Relaxed structures from a DFT study of these cases:
- a 2-atom Rh cluster on monolayer MoTe2
- a single Rh adatom on monolayer MoTe2
- a 3-atom Rh cluster on monolayer MoTe2
- a 4-atom Rh cluster on monolayer MoTe2
- a 5-atom Rh cluster on monolayer MoTe2
- a 6-atom Rh cluster on monolayer MoTe2

They can include metastable forms and reference structures, such as a clean host or a free molecule. Learned potentials proposed many of the starting structures, and made any amorphous part.

A slab (Mo16Rh6Te32, net moment 2 μB), relaxed in r2SCAN+rVV10:
54
Lattice="14.1584 0 0 7.0792 12.2615 0 0 0 22.1" pbc="T T F"
Te 1.834 0.991 1.864
Te 8.825 1.054 1.935
Te 3.583 4.104 1.854
Te 7.09 4.114 1.929
Te 15.896 7.129 1.917
Te 12.382 7.162 1.936
Te 7.079 10.173 1.9
Te 10.618 10.189 1.932
Te 17.686 10.172 1.882
Te 5.326 1.029 1.957
Te 12.368 1.038 1.984
Te 10.586 4.113 1.975
Te 5.277 7.141 2.011
Te 8.866 7.172 1.994
Te 14.151 10.204 1.993
Te 14.113 4.052 2.244
Mo 2.003 2.991 3.697
Mo 5.311 3.13 3.724
Mo 15.98 9.145 3.735
Mo 19.445 9.246 3.74
Mo 7.162 12.202 3.657
Mo 10.632 12.208 3.717
Mo 17.629 12.165 3.686
Mo 7.096 0.023 3.75
Mo 12.176 3.047 3.848
Mo 8.815 3.095 3.764
Mo 7.092 6.119 3.761
Mo 17.608 6.074 3.761
Mo 10.656 6.169 3.789
Mo 14.143 6.304 3.8
Mo 8.839 9.239 3.765
Mo 12.341 9.171 3.766
Rh 14.293 4.112 5.052
Te 12.385 0.804 5.415
Te 1.807 1.002 5.467
Te 5.305 1.04 5.502
Te 8.871 1.038 5.546
Te 5.275 7.156 5.5
Te 8.83 7.202 5.549
Te 14.168 10.206 5.503
Te 3.555 4.073 5.581
Te 7.039 4.101 5.564
Te 10.463 4.206 5.642
Te 12.379 7.176 5.63
Te 15.931 7.161 5.601
Te 7.039 10.247 5.584
Te 10.62 10.222 5.568
Te 17.673 10.197 5.562
Rh 12.453 3.017 6.665
Rh 10.8 1.031 7.417
Rh 14.611 1.666 7.469
Rh 20.167 11.872 7.509
Te 14.513 4.198 7.636
Rh 12.642 1.671 8.953

A slab (Mo16Rh6Te32, net moment 4 μB), relaxed in r2SCAN+rVV10:
54
Lattice="14.1584 0 0 7.0792 12.2615 0 0 0 22.1" pbc="T T F"
Te 5.395 1.046 1.968
Te 8.937 1.039 1.968
Te 1.705 1.085 1.969
Te 3.567 4.119 1.979
Te 14.1 4.155 1.969
Te 5.323 7.148 2.001
Te 8.82 7.068 1.967
Te 15.918 7.144 2.001
Te 10.597 10.131 1.968
Te 7.038 10.227 1.979
Te 14.172 10.177 1.981
Te 17.696 10.232 1.999
Te 12.42 1.018 2.058
Te 7.06 4.062 2.057
Te 10.62 4.088 2.057
Te 12.377 7.182 2.058
Mo 3.54 0 3.63
Mo 15.889 3.206 3.742
Mo 8.748 9.093 3.741
Mo 14.297 12.226 3.741
Mo 8.846 3.02 3.83
Mo 5.266 3.078 3.822
Mo 12.43 3.086 3.831
Mo 7.069 6.119 3.826
Mo 14.154 6.147 3.827
Mo 3.551 6.151 3.785
Mo 10.582 6.157 3.831
Mo 12.422 9.226 3.823
Mo 15.943 9.175 3.786
Mo 19.444 9.197 3.785
Mo 7.088 12.217 3.824
Mo 17.713 12.257 3.826
Te 5.35 0.816 5.413
Te 1.927 1.16 5.413
Te 10.422 10.284 5.411
Te 8.876 1.009 5.628
Te 10.619 4.088 5.603
Te 14.155 4.118 5.629
Te 5.291 7.148 5.599
Te 8.825 7.135 5.628
Te 15.934 7.171 5.601
Te 7.054 10.076 5.649
Te 17.712 10.204 5.601
Te 12.416 1.031 5.668
Te 7.074 4.058 5.667
Te 3.43 4.18 5.651
Te 12.365 7.171 5.673
Te 14.293 10.266 5.651
Rh 5.107 2.761 6.873
Rh 12.227 9.525 6.871
Rh 7.444 12.235 6.873
Rh 2.958 1.333 7.676
Rh 9.764 11.103 7.673
Rh 12.054 12.106 7.676

A slab (Mo16Rh6Te32, net moment 4 μB), relaxed in r2SCAN+rVV10:
54
Lattice="14.1584 0 0 7.0792 12.2615 0 0 0 22.1" pbc="T T F"
Te 1.778 1.019 2.008
Te 8.833 1.011 2.014
Te 12.385 1.012 1.979
Te 3.549 4.081 2.01
Te 7.073 4.079 2.005
Te 10.615 4.078 1.978
Te 14.174 4.08 1.983
Te 5.304 7.159 1.965
Te 8.844 7.152 1.96
Te 12.396 7.16 1.977
Te 15.937 7.159 1.979
Te 7.07 10.22 1.961
Te 10.622 10.226 2
Te 14.163 10.238 2.011
Te 17.7 10.217 1.97
Te 5.305 1.024 2.162
Mo 8.862 3.065 3.801
Mo 12.394 3.062 3.77
Mo 15.926 3.068 3.808
Mo 3.557 6.144 3.774
Mo 10.617 6.135 3.762
Mo 14.165 6.131 3.772
Mo 7.063 6.152 3.758
Mo 5.31 9.197 3.774
Mo 8.821 9.196 3.754
Mo 12.397 9.187 3.796
Mo 15.951 9.207 3.774
Mo 7.075 12.239 3.771
Mo 10.494 12.19 3.847
Mo 17.698 12.236 3.775
Mo 5.309 3.206 3.851
Mo 14.265 12.2 3.862
Te 5.293 1.028 5.426
Te 8.838 7.158 5.546
Te 12.387 1.009 5.556
Te 10.656 4.109 5.565
Te 14.132 4.104 5.575
Te 7.207 4.185 5.64
Te 12.39 7.119 5.57
Te 5.314 7.162 5.574
Te 15.939 7.16 5.559
Te 10.596 10.054 5.631
Te 7.075 10.21 5.572
Te 17.708 10.212 5.581
Te 1.625 1.079 5.676
Te 8.984 1.081 5.678
Te 3.42 4.181 5.681
Te 14.175 10.071 5.676
Rh 7.013 0.037 6.886
Rh 5.333 3.03 6.881
Rh 10.652 12.25 6.872
Rh 3.949 1.791 8.615
Rh 12.341 11.887 8.746
Rh 6.471 1.728 8.766

A slab (Mo16Rh6Te32, net moment 2 μB), relaxed in r2SCAN+rVV10:
54
Lattice="14.1584 0 0 7.0792 12.2615 0 0 0 22.1" pbc="T T F"
Te 3.606 4.129 1.823
Te 1.864 1.028 1.87
Te 7.08 4.102 1.935
Te 10.555 4.101 1.915
Te 15.893 7.133 1.948
Te 7.086 10.172 1.891
Te 10.656 10.184 1.934
Te 5.349 1.007 1.958
Te 8.854 1.009 1.984
Te 14.127 4.037 2.02
Te 12.421 7.112 1.966
Te 5.294 7.18 1.97
Te 8.875 7.161 1.963
Te 14.154 10.187 2
Te 17.67 10.243 1.998
Te 12.368 1.074 2.062
Mo 1.945 3.093 3.644
Mo 7.216 12.194 3.648
Mo 5.293 3.102 3.714
Mo 7.085 6.142 3.738
Mo 17.67 6.097 3.731
Mo 8.865 9.225 3.739
Mo 10.651 12.22 3.72
Mo 8.812 3.063 3.757
Mo 12.226 3.213 3.822
Mo 10.636 6.119 3.769
Mo 14.173 6.089 3.761
Mo 12.37 9.148 3.776
Mo 15.924 9.153 3.775
Mo 19.467 9.24 3.761
Mo 14.178 12.241 3.778
Mo 17.629 12.246 3.812
Rh 14.177 3.745 5.174
Te 12.579 0.939 5.407
Te 5.302 1.033 5.513
Te 1.82 1.081 5.471
Te 7.015 4.112 5.533
Te 5.291 7.152 5.513
Te 8.843 7.193 5.528
Te 7.091 10.234 5.535
Te 3.532 4.098 5.553
Te 10.414 4.188 5.622
Te 12.428 7.076 5.573
Te 15.909 7.069 5.568
Te 17.67 10.14 5.64
Te 10.634 10.212 5.558
Te 14.151 10.183 5.564
Te 8.762 1.081 5.65
Rh 10.811 0.168 6.901
Rh 12.064 2.885 6.965
Rh 14.318 1.662 7.379
Rh 20.32 11.631 7.512
Te 14.114 4.215 7.705
Rh 12.254 1.192 8.845

A slab (Mo16Rh6Te32, net moment 4 μB), relaxed in PBEsol:
54
Lattice="13.9651 0 0 6.9826 12.0942 0 0 0 21.7983" pbc="T T F"
Te 5.328 1.035 1.921
Te 8.818 1.024 1.899
Te 1.676 1.073 1.921
Te 3.523 4.06 1.915
Te 13.906 4.101 1.9
Te 8.698 6.969 1.898
Te 15.7 7.046 1.935
Te 5.25 7.05 1.935
Te 10.452 9.986 1.921
Te 13.975 10.036 1.915
Te 6.941 10.092 1.914
Te 17.454 10.092 1.934
Te 12.253 0.999 1.998
Te 6.959 4.007 1.997
Te 10.474 4.032 1.995
Te 12.211 7.088 1.997
Mo 3.491 0.001 3.583
Mo 15.671 3.174 3.689
Mo 3.503 6.067 3.729
Mo 8.617 8.96 3.688
Mo 15.723 9.05 3.73
Mo 19.178 9.071 3.729
Mo 14.115 12.054 3.689
Mo 5.19 3.045 3.781
Mo 8.722 2.975 3.775
Mo 12.265 3.043 3.775
Mo 6.972 6.038 3.771
Mo 10.435 6.077 3.775
Mo 13.962 6.062 3.772
Mo 12.261 9.1 3.781
Mo 6.988 12.043 3.781
Mo 17.47 12.089 3.772
Te 5.286 0.795 5.365
Te 1.906 1.156 5.366
Te 10.266 10.141 5.363
Te 8.757 0.997 5.589
Te 12.234 1.023 5.629
Te 6.989 4.011 5.629
Te 10.474 4.032 5.553
Te 3.372 4.134 5.617
Te 13.96 4.062 5.589
Te 5.216 7.05 5.555
Te 8.704 7.035 5.589
Te 12.199 7.06 5.631
Te 15.717 7.076 5.555
Te 6.953 9.923 5.616
Te 14.114 10.13 5.616
Te 17.472 10.063 5.556
Rh 5.048 2.729 6.829
Rh 12.058 9.384 6.829
Rh 7.334 12.077 6.829
Rh 2.906 1.322 7.627
Rh 9.629 10.934 7.623
Rh 11.908 11.948 7.628

A slab (Mo16Rh6Te32, net moment 4 μB), relaxed in rev-vdW-DF2:
54
Lattice="14.1524 0 0 7.0762 12.2564 0 0 0 22.0907" pbc="T T F"
Te 8.933 1.037 1.944
Te 14.095 4.153 1.945
Te 8.816 7.066 1.944
Te 5.394 1.043 1.962
Te 12.418 1.015 2.044
Te 1.706 1.086 1.962
Te 3.567 4.114 1.961
Te 7.053 4.059 2.043
Te 10.614 4.085 2.039
Te 5.32 7.144 1.977
Te 15.91 7.141 1.977
Te 12.372 7.183 2.043
Te 10.59 10.127 1.962
Te 7.037 10.225 1.961
Te 14.163 10.174 1.962
Te 17.688 10.228 1.976
Mo 3.538 0 3.637
Mo 15.881 3.213 3.741
Mo 8.737 9.082 3.74
Mo 14.301 12.218 3.741
Mo 8.841 3.015 3.826
Mo 5.26 3.08 3.83
Mo 12.428 3.085 3.827
Mo 7.066 6.118 3.821
Mo 14.149 6.142 3.821
Mo 10.574 6.157 3.826
Mo 17.702 6.151 3.778
Mo 12.421 9.225 3.83
Mo 15.936 9.171 3.778
Mo 19.434 9.191 3.777
Mo 7.086 12.207 3.83
Mo 17.704 12.252 3.821
Te 5.355 0.807 5.427
Te 1.931 1.17 5.428
Te 10.405 10.278 5.426
Te 8.876 1.01 5.645
Te 10.614 4.086 5.612
Te 14.146 4.118 5.646
Te 5.287 7.143 5.609
Te 8.82 7.128 5.645
Te 15.926 7.17 5.61
Te 17.706 10.199 5.61
Te 12.404 1.033 5.684
Te 7.077 4.061 5.684
Te 3.423 4.189 5.668
Te 12.362 7.161 5.686
Te 7.044 10.062 5.667
Te 14.3 10.261 5.667
Rh 5.106 2.762 6.902
Rh 12.222 9.519 6.901
Rh 7.439 12.232 6.902
Rh 2.95 1.333 7.717
Rh 9.759 11.085 7.715
Rh 12.06 12.105 7.717

A slab (Mo16Rh6Te32, net moment 2 μB), relaxed in PBEsol:
54
Lattice="13.9651 0 0 6.9826 12.0942 0 0 0 21.7983" pbc="T T F"
Te 1.758 1.006 1.938
Te 8.722 1.002 1.936
Te 12.223 0.999 1.913
Te 3.499 4.022 1.938
Te 6.969 4.025 1.943
Te 10.459 4.025 1.923
Te 13.975 4.026 1.92
Te 5.237 7.058 1.903
Te 8.718 7.061 1.918
Te 12.218 7.071 1.924
Te 15.721 7.057 1.913
Te 6.98 10.077 1.903
Te 10.473 10.094 1.943
Te 13.968 10.087 1.936
Te 17.464 10.074 1.9
Te 5.241 1.006 2.118
Mo 1.747 3.022 3.749
Mo 12.219 3.017 3.717
Mo 3.515 6.057 3.716
Mo 6.958 6.059 3.718
Mo 10.466 6.051 3.718
Mo 13.971 6.051 3.717
Mo 5.238 9.07 3.72
Mo 8.706 9.086 3.718
Mo 15.736 9.082 3.712
Mo 6.986 12.068 3.715
Mo 17.459 12.067 3.712
Mo 8.723 3.019 3.75
Mo 5.229 3.189 3.803
Mo 12.221 9.078 3.75
Mo 10.327 12.019 3.803
Mo 14.119 12.006 3.798
Te 5.248 1.002 5.301
Te 12.22 0.989 5.508
Te 10.501 4.048 5.525
Te 13.934 4.05 5.526
Te 12.219 7.023 5.525
Te 5.235 7.065 5.537
Te 8.712 7.064 5.511
Te 15.727 7.064 5.508
Te 6.973 10.075 5.537
Te 17.466 10.073 5.534
Te 1.585 1.081 5.646
Te 8.887 1.07 5.636
Te 3.348 4.133 5.646
Te 7.106 4.125 5.637
Te 10.454 9.925 5.637
Te 13.991 9.91 5.636
Rh 6.929 0.031 6.829
Rh 3.557 0.057 6.833
Rh 5.22 2.939 6.834
Rh 6.406 1.703 8.693
Rh 3.922 1.767 8.692
Rh 12.202 11.74 8.691

A slab (Mo16Rh6Te32, net moment 4 μB), relaxed in rev-vdW-DF2:
54
Lattice="14.1524 0 0 7.0762 12.2564 0 0 0 22.0907" pbc="T T F"
Te 5.301 7.156 1.944
Te 8.842 7.151 1.942
Te 7.067 10.215 1.942
Te 1.777 1.018 1.989
Te 8.83 1.009 1.994
Te 12.38 1.011 1.961
Te 3.546 4.081 1.99
Te 7.07 4.079 1.987
Te 10.611 4.077 1.959
Te 14.168 4.077 1.964
Te 12.39 7.156 1.959
Te 15.928 7.156 1.962
Te 10.617 10.222 1.985
Te 14.157 10.233 1.994
Te 17.693 10.212 1.951
Te 5.302 1.024 2.164
Mo 8.858 3.061 3.795
Mo 12.387 3.059 3.768
Mo 15.92 3.066 3.804
Mo 3.557 6.144 3.771
Mo 10.611 6.131 3.76
Mo 14.158 6.127 3.769
Mo 7.059 6.153 3.755
Mo 5.307 9.193 3.771
Mo 8.815 9.195 3.754
Mo 12.394 9.182 3.794
Mo 15.945 9.205 3.773
Mo 7.072 12.231 3.769
Mo 17.691 12.229 3.772
Mo 5.303 3.22 3.855
Mo 10.477 12.181 3.854
Mo 14.271 12.188 3.868
Te 5.294 1.029 5.426
Te 12.382 1.007 5.569
Te 10.65 4.105 5.582
Te 14.124 4.101 5.588
Te 7.212 4.191 5.65
Te 12.384 7.11 5.582
Te 5.311 7.159 5.589
Te 8.834 7.157 5.56
Te 15.933 7.158 5.571
Te 10.591 10.044 5.647
Te 7.07 10.206 5.588
Te 17.702 10.207 5.596
Te 1.621 1.079 5.691
Te 8.989 1.084 5.692
Te 3.413 4.185 5.696
Te 14.17 10.059 5.694
Rh 7.013 0.038 6.923
Rh 5.336 3.034 6.914
Rh 10.652 12.246 6.913
Rh 3.961 1.795 8.677
Rh 6.482 1.75 8.804
Rh 12.336 11.882 8.796
